Relaxed structures from a DFT study of Mo(N(CH3)2) adsorbed on Mo(110) precovered with 10.7 O per nm²

They can include metastable forms and reference structures, such as a clean host or a free molecule. Learned potentials proposed many of the starting structures, and made any amorphous part.

A slab (C2H6Mo65NO12), relaxed in rev-vdW-DF2 with the first 32 atoms held:
86
Lattice="10.9074 0 0 -3.6358 10.2836 0 0 0 25" pbc="T T F"
Mo 0 0 6
Mo 2.727 0 6
Mo 5.454 0 6
Mo 8.181 0 6
Mo -0.909 2.571 6
Mo 1.818 2.571 6
Mo 4.545 2.571 6
Mo 7.272 2.571 6
Mo -1.818 5.142 6
Mo 0.909 5.142 6
Mo 3.636 5.142 6
Mo 6.363 5.142 6
Mo -2.727 7.713 6
Mo 0 7.713 6
Mo 2.727 7.713 6
Mo 5.454 7.713 6
Mo 0.909 1.285 8.226
Mo 3.636 1.285 8.226
Mo 6.363 1.285 8.226
Mo 9.089 1.285 8.226
Mo 0 3.856 8.226
Mo 2.727 3.856 8.226
Mo 5.454 3.856 8.226
Mo 8.181 3.856 8.226
Mo -0.909 6.427 8.226
Mo 1.818 6.427 8.226
Mo 4.545 6.427 8.226
Mo 7.272 6.427 8.226
Mo -1.818 8.998 8.226
Mo 0.909 8.998 8.226
Mo 3.636 8.998 8.226
Mo 6.363 8.998 8.226
Mo 7.285 2.596 10.406
Mo 4.554 10.279 10.436
Mo 5.46 0.008 10.454
Mo -0.881 2.531 10.464
Mo 1.835 2.545 10.491
Mo 4.535 2.572 10.477
Mo -1.794 5.11 10.493
Mo 0.966 5.122 10.467
Mo 3.648 5.132 10.455
Mo 6.349 5.142 10.485
Mo -2.71 7.674 10.495
Mo 0.006 7.664 10.453
Mo 2.721 7.731 10.464
Mo 5.446 7.712 10.478
Mo -0.897 10.276 10.474
Mo 7.268 10.261 10.466
Mo 6.469 1.446 12.491
Mo 8.283 3.859 12.631
Mo 9.094 1.223 12.718
Mo 0.009 3.623 12.689
Mo 2.696 3.949 12.667
Mo -0.724 6.205 12.716
Mo 7.359 6.376 12.739
Mo 2.053 6.502 12.733
Mo 4.631 6.461 12.663
Mo -1.831 8.89 12.653
Mo 0.795 8.87 12.666
Mo 6.364 8.939 12.712
Mo 0.994 1.062 12.821
Mo 3.742 1.23 12.783
Mo 5.415 3.862 12.764
Mo 3.573 9.032 12.773
O 2.296 2.264 13.818
O 1.016 5.038 13.755
O 10.45 0.305 13.929
O 9.523 2.863 13.897
O 8.677 5.418 13.897
O 5.905 5.458 13.897
O -0.56 7.903 13.852
O 7.712 8.026 13.895
O 4.919 8.054 13.894
O 7.527 0.477 13.998
O 5.222 2.164 14.041
O 2.136 8.148 14.095
Mo 5.496 0.042 14.448
N 0.74 10.157 16.032
H 3.876 1.927 16.135
H 1.025 8.071 16.236
H 2.542 0.801 16.528
C 3.629 0.978 16.625
H -0.624 8.648 16.606
C 0.451 8.885 16.692
H 3.867 1.057 17.701
H 0.708 8.956 17.763

A slab (C2H6Mo65NO12), relaxed in rev-vdW-DF2 with the first 32 atoms held:
86
Lattice="10.9074 0 0 -3.6358 10.2836 0 0 0 25" pbc="T T F"
Mo 0 0 6
Mo 2.727 0 6
Mo 5.454 0 6
Mo 8.181 0 6
Mo -0.909 2.571 6
Mo 1.818 2.571 6
Mo 4.545 2.571 6
Mo 7.272 2.571 6
Mo -1.818 5.142 6
Mo 0.909 5.142 6
Mo 3.636 5.142 6
Mo 6.363 5.142 6
Mo -2.727 7.713 6
Mo 0 7.713 6
Mo 2.727 7.713 6
Mo 5.454 7.713 6
Mo 0.909 1.285 8.226
Mo 3.636 1.285 8.226
Mo 6.363 1.285 8.226
Mo 9.089 1.285 8.226
Mo 0 3.856 8.226
Mo 2.727 3.856 8.226
Mo 5.454 3.856 8.226
Mo 8.181 3.856 8.226
Mo -0.909 6.427 8.226
Mo 1.818 6.427 8.226
Mo 4.545 6.427 8.226
Mo 7.272 6.427 8.226
Mo -1.818 8.998 8.226
Mo 0.909 8.998 8.226
Mo 3.636 8.998 8.226
Mo 6.363 8.998 8.226
Mo 4.571 2.576 10.433
Mo -2.713 7.687 10.439
Mo -0.889 10.274 10.441
Mo -0.857 2.535 10.486
Mo 1.862 2.54 10.467
Mo 7.309 2.547 10.494
Mo -1.784 5.124 10.497
Mo 0.933 5.125 10.458
Mo 3.648 5.141 10.482
Mo 6.388 5.13 10.469
Mo 0.015 7.708 10.48
Mo 2.737 7.701 10.461
Mo 5.456 7.705 10.481
Mo -3.598 10.263 10.469
Mo 1.823 10.281 10.473
Mo 4.565 10.268 10.454
Mo 2.829 3.864 12.641
Mo 0.9 8.935 12.64
Mo 6.37 8.882 12.629
Mo 1.057 1.204 12.745
Mo 9.259 1.182 12.731
Mo 6.5 1.29 12.656
Mo 0.168 3.733 12.734
Mo 5.585 3.848 12.694
Mo 8.318 3.773 12.742
Mo -0.867 6.286 12.68
Mo 7.319 6.318 12.714
Mo 1.827 6.409 12.743
Mo 4.595 6.382 12.73
Mo -1.87 8.907 12.674
Mo 3.604 8.999 12.748
Mo 3.755 1.31 12.759
O 7.788 0.344 13.887
O 9.677 2.808 13.915
O 6.878 2.881 13.888
O 4.139 2.984 13.876
O 0.452 5.386 13.902
O 8.655 5.413 13.909
O 3.159 5.457 13.889
O 5.914 5.462 13.929
O 7.656 7.987 13.877
O 2.208 8.072 13.903
O 4.974 8.062 13.879
O -0.451 8.521 14.212
Mo 2.782 0.064 14.641
N 1.04 1.12 14.973
H 6.842 9.906 15.283
H 1.722 3.117 15.402
H 2.969 1.923 15.547
C 1.842 2.071 15.735
C -0.052 0.529 15.771
H 10.035 1.257 15.874
H 0.308 0.252 16.779
H 1.676 1.983 16.819

A slab (C2H6Mo65NO12), relaxed in rev-vdW-DF2 with the first 32 atoms held:
86
Lattice="10.9074 0 0 -3.6358 10.2836 0 0 0 25" pbc="T T F"
Mo 0 0 6
Mo 2.727 0 6
Mo 5.454 0 6
Mo 8.181 0 6
Mo -0.909 2.571 6
Mo 1.818 2.571 6
Mo 4.545 2.571 6
Mo 7.272 2.571 6
Mo -1.818 5.142 6
Mo 0.909 5.142 6
Mo 3.636 5.142 6
Mo 6.363 5.142 6
Mo -2.727 7.713 6
Mo 0 7.713 6
Mo 2.727 7.713 6
Mo 5.454 7.713 6
Mo 0.909 1.285 8.226
Mo 3.636 1.285 8.226
Mo 6.363 1.285 8.226
Mo 9.089 1.285 8.226
Mo 0 3.856 8.226
Mo 2.727 3.856 8.226
Mo 5.454 3.856 8.226
Mo 8.181 3.856 8.226
Mo -0.909 6.427 8.226
Mo 1.818 6.427 8.226
Mo 4.545 6.427 8.226
Mo 7.272 6.427 8.226
Mo -1.818 8.998 8.226
Mo 0.909 8.998 8.226
Mo 3.636 8.998 8.226
Mo 6.363 8.998 8.226
Mo 7.288 2.585 10.419
Mo -0.001 7.682 10.434
Mo 4.575 10.276 10.448
Mo 1.854 2.537 10.467
Mo -0.864 2.551 10.5
Mo 4.553 2.569 10.481
Mo -1.799 5.122 10.481
Mo 0.959 5.113 10.484
Mo 3.676 5.124 10.459
Mo 6.357 5.157 10.469
Mo -2.71 7.701 10.496
Mo 2.737 7.707 10.496
Mo 5.465 7.713 10.48
Mo -3.615 10.268 10.465
Mo -0.879 10.264 10.453
Mo 1.832 10.282 10.453
Mo 6.437 1.315 12.524
Mo 8.279 3.85 12.625
Mo 1.889 6.36 12.613
Mo 1.048 1.095 12.696
Mo 3.741 1.224 12.744
Mo 9.091 1.249 12.732
Mo 0.102 3.743 12.682
Mo 2.756 3.84 12.731
Mo -0.775 6.277 12.721
Mo 4.622 6.421 12.741
Mo 7.329 6.367 12.725
Mo -1.786 8.902 12.669
Mo 0.857 8.914 12.695
Mo 3.691 8.985 12.714
Mo 6.392 8.963 12.747
Mo 5.57 3.817 12.755
O 9.559 2.921 13.848
O 10.472 0.333 13.893
O 1.464 2.789 13.873
O 5.923 5.421 13.934
O 8.675 5.417 13.882
O 3.138 5.467 13.884
O -0.479 7.92 13.888
O 7.751 8.024 13.89
O 4.985 8.059 13.933
O 7.496 0.409 14.045
O 5.22 2.194 14.047
O 2.262 8.499 14.2
Mo 5.438 0.12 14.608
H 2.911 1.919 15.573
N 4.097 0.229 15.971
H 2.005 0.467 16.086
C 2.934 1.048 16.239
H 1.613 8.893 16.73
H -0.142 8.752 16.971
C 0.699 9.466 16.97
H 2.949 1.406 17.283
H 0.818 9.903 17.975

A slab (C2H6Mo65NO12), relaxed in rev-vdW-DF2 with the first 32 atoms held:
86
Lattice="10.9074 0 0 -3.6358 10.2836 0 0 0 25" pbc="T T F"
Mo 0 0 6
Mo 2.727 0 6
Mo 5.454 0 6
Mo 8.181 0 6
Mo -0.909 2.571 6
Mo 1.818 2.571 6
Mo 4.545 2.571 6
Mo 7.272 2.571 6
Mo -1.818 5.142 6
Mo 0.909 5.142 6
Mo 3.636 5.142 6
Mo 6.363 5.142 6
Mo -2.727 7.713 6
Mo 0 7.713 6
Mo 2.727 7.713 6
Mo 5.454 7.713 6
Mo 0.909 1.285 8.226
Mo 3.636 1.285 8.226
Mo 6.363 1.285 8.226
Mo 9.089 1.285 8.226
Mo 0 3.856 8.226
Mo 2.727 3.856 8.226
Mo 5.454 3.856 8.226
Mo 8.181 3.856 8.226
Mo -0.909 6.427 8.226
Mo 1.818 6.427 8.226
Mo 4.545 6.427 8.226
Mo 7.272 6.427 8.226
Mo -1.818 8.998 8.226
Mo 0.909 8.998 8.226
Mo 3.636 8.998 8.226
Mo 6.363 8.998 8.226
Mo 7.297 2.59 10.408
Mo -0.002 7.667 10.442
Mo -0.888 10.262 10.444
Mo 1.829 10.28 10.449
Mo 4.567 10.275 10.444
Mo -0.857 2.547 10.502
Mo 1.856 2.532 10.47
Mo 4.553 2.568 10.477
Mo -1.795 5.121 10.484
Mo 0.964 5.102 10.48
Mo 3.669 5.125 10.479
Mo 6.359 5.156 10.469
Mo -2.722 7.697 10.487
Mo 2.72 7.704 10.509
Mo 5.446 7.72 10.482
Mo -3.627 10.269 10.459
Mo 6.479 1.387 12.483
Mo 8.297 3.859 12.623
Mo 1.042 1.099 12.703
Mo 3.752 1.209 12.718
Mo 9.105 1.252 12.721
Mo 0.128 3.743 12.691
Mo -0.755 6.262 12.72
Mo 1.915 6.399 12.709
Mo 4.656 6.403 12.725
Mo 7.325 6.366 12.732
Mo -1.834 8.909 12.655
Mo 0.793 8.879 12.675
Mo 6.365 8.951 12.722
Mo 5.563 3.811 12.756
Mo 2.776 3.869 12.756
Mo 3.58 9 12.794
O 9.579 2.924 13.844
O 10.461 0.324 13.885
O 1.499 2.779 13.878
O 3.187 5.448 13.925
O 5.947 5.408 13.937
O 8.685 5.42 13.879
O -0.558 7.923 13.868
O 7.719 8.018 13.882
O 4.936 8.066 13.919
O 7.538 0.46 14.007
O 5.204 2.112 14.04
O 2.11 8.08 14.039
Mo 5.52 0.025 14.468
H 3.667 1.892 15.982
N 0.66 10.153 15.974
H 2.374 0.692 16.3
H 1.056 8.095 16.256
C 3.438 0.939 16.475
H -0.637 8.584 16.551
C 0.418 8.888 16.665
H 3.583 1.064 17.563
H 0.634 9.005 17.741

A slab (C2H6Mo65NO12), relaxed in rev-vdW-DF2 with the first 32 atoms held:
86
Lattice="10.9074 0 0 -3.6358 10.2836 0 0 0 25" pbc="T T F"
Mo 0 0 6
Mo 2.727 0 6
Mo 5.454 0 6
Mo 8.181 0 6
Mo -0.909 2.571 6
Mo 1.818 2.571 6
Mo 4.545 2.571 6
Mo 7.272 2.571 6
Mo -1.818 5.142 6
Mo 0.909 5.142 6
Mo 3.636 5.142 6
Mo 6.363 5.142 6
Mo -2.727 7.713 6
Mo 0 7.713 6
Mo 2.727 7.713 6
Mo 5.454 7.713 6
Mo 0.909 1.285 8.226
Mo 3.636 1.285 8.226
Mo 6.363 1.285 8.226
Mo 9.089 1.285 8.226
Mo 0 3.856 8.226
Mo 2.727 3.856 8.226
Mo 5.454 3.856 8.226
Mo 8.181 3.856 8.226
Mo -0.909 6.427 8.226
Mo 1.818 6.427 8.226
Mo 4.545 6.427 8.226
Mo 7.272 6.427 8.226
Mo -1.818 8.998 8.226
Mo 0.909 8.998 8.226
Mo 3.636 8.998 8.226
Mo 6.363 8.998 8.226
Mo 10.01 2.527 10.435
Mo 4.552 2.557 10.439
Mo 6.381 5.131 10.449
Mo -0.89 10.261 10.43
Mo 1.848 2.532 10.468
Mo 7.28 2.561 10.46
Mo -1.784 5.133 10.496
Mo 0.955 5.122 10.478
Mo 3.661 5.122 10.476
Mo -2.7 7.695 10.492
Mo 0.039 7.691 10.509
Mo 2.754 7.717 10.455
Mo 5.465 7.701 10.491
Mo -3.623 10.27 10.484
Mo 1.842 10.277 10.453
Mo 4.564 10.269 10.46
Mo 3.722 1.219 12.639
Mo 6.427 1.293 12.566
Mo 0.072 3.689 12.591
Mo 8.283 3.849 12.648
Mo 1.04 1.104 12.743
Mo 9.11 1.27 12.726
Mo 2.852 3.805 12.716
Mo 5.561 3.863 12.71
Mo 1.956 6.397 12.712
Mo 4.689 6.438 12.672
Mo 7.376 6.388 12.727
Mo -1.766 8.899 12.664
Mo 0.898 8.956 12.677
Mo 3.63 9.004 12.73
Mo 6.419 8.966 12.745
Mo -0.709 6.253 12.879
O 10.48 0.334 13.906
O 7.613 0.424 13.887
O 4.26 2.737 13.854
O 9.537 2.92 13.883
O 8.668 5.417 13.929
O 5.926 5.453 13.91
O -0.458 8.02 13.901
O 7.768 8.037 13.907
O 2.225 8.051 13.891
O 4.964 8.05 13.896
O 1.364 2.901 14
O 2.758 5.243 14.275
Mo 0.915 4.866 14.714
H -1.757 6.3 15.919
N 0.281 5.858 16.22
C -0.947 6.526 16.619
H -0.786 7.618 16.632
H 2.27 5.458 16.879
C 1.356 5.981 17.212
H 1.616 7.044 17.35
H -1.239 6.2 17.633
H 1.047 5.552 18.18

A slab (Mo64O12), relaxed in rev-vdW-DF2 with the first 32 atoms held:
76
Lattice="10.9074 0 0 -3.6358 10.2836 0 0 0 25" pbc="T T F"
Mo 0 0 6
Mo 2.727 0 6
Mo 5.454 0 6
Mo 8.181 0 6
Mo -0.909 2.571 6
Mo 1.818 2.571 6
Mo 4.545 2.571 6
Mo 7.272 2.571 6
Mo -1.818 5.142 6
Mo 0.909 5.142 6
Mo 3.636 5.142 6
Mo 6.363 5.142 6
Mo -2.727 7.713 6
Mo 0 7.713 6
Mo 2.727 7.713 6
Mo 5.454 7.713 6
Mo 0.909 1.285 8.226
Mo 3.636 1.285 8.226
Mo 6.363 1.285 8.226
Mo 9.089 1.285 8.226
Mo 0 3.856 8.226
Mo 2.727 3.856 8.226
Mo 5.454 3.856 8.226
Mo 8.181 3.856 8.226
Mo -0.909 6.427 8.226
Mo 1.818 6.427 8.226
Mo 4.545 6.427 8.226
Mo 7.272 6.427 8.226
Mo -1.818 8.998 8.226
Mo 0.909 8.998 8.226
Mo 3.636 8.998 8.226
Mo 6.363 8.998 8.226
Mo -0.884 10.264 10.403
Mo 1.833 10.266 10.446
Mo 0.008 0.004 10.454
Mo -0.882 2.548 10.466
Mo 1.83 2.545 10.462
Mo 4.556 2.541 10.467
Mo 7.303 2.536 10.494
Mo -1.777 5.122 10.49
Mo 0.926 5.139 10.469
Mo 3.656 5.125 10.482
Mo 6.399 5.116 10.492
Mo -2.704 7.707 10.486
Mo 0.019 7.718 10.486
Mo 2.738 7.707 10.469
Mo 5.466 7.698 10.48
Mo 4.548 10.274 10.454
Mo 1.015 1.228 12.573
Mo 3.697 1.292 12.643
Mo 2.857 3.864 12.648
Mo 6.333 8.906 12.639
Mo 6.453 1.257 12.654
Mo 0.218 3.838 12.75
Mo 5.612 3.832 12.722
Mo 8.351 3.803 12.734
Mo -0.833 6.347 12.716
Mo 7.358 6.316 12.74
Mo 1.892 6.401 12.721
Mo 4.619 6.377 12.744
Mo -1.864 8.971 12.669
Mo 0.849 8.998 12.68
Mo 3.579 8.953 12.734
Mo 9.181 1.088 12.782
O -0.407 2.213 13.8
O 4.152 2.854 13.837
O 7.654 8.03 13.85
O 7.733 0.314 13.897
O 6.952 2.853 13.861
O 0.497 5.414 13.923
O 3.19 5.436 13.894
O 5.937 5.447 13.94
O 8.685 5.386 13.929
O 4.959 8.04 13.884
O -0.548 8.068 13.855
O 2.156 8.08 13.904
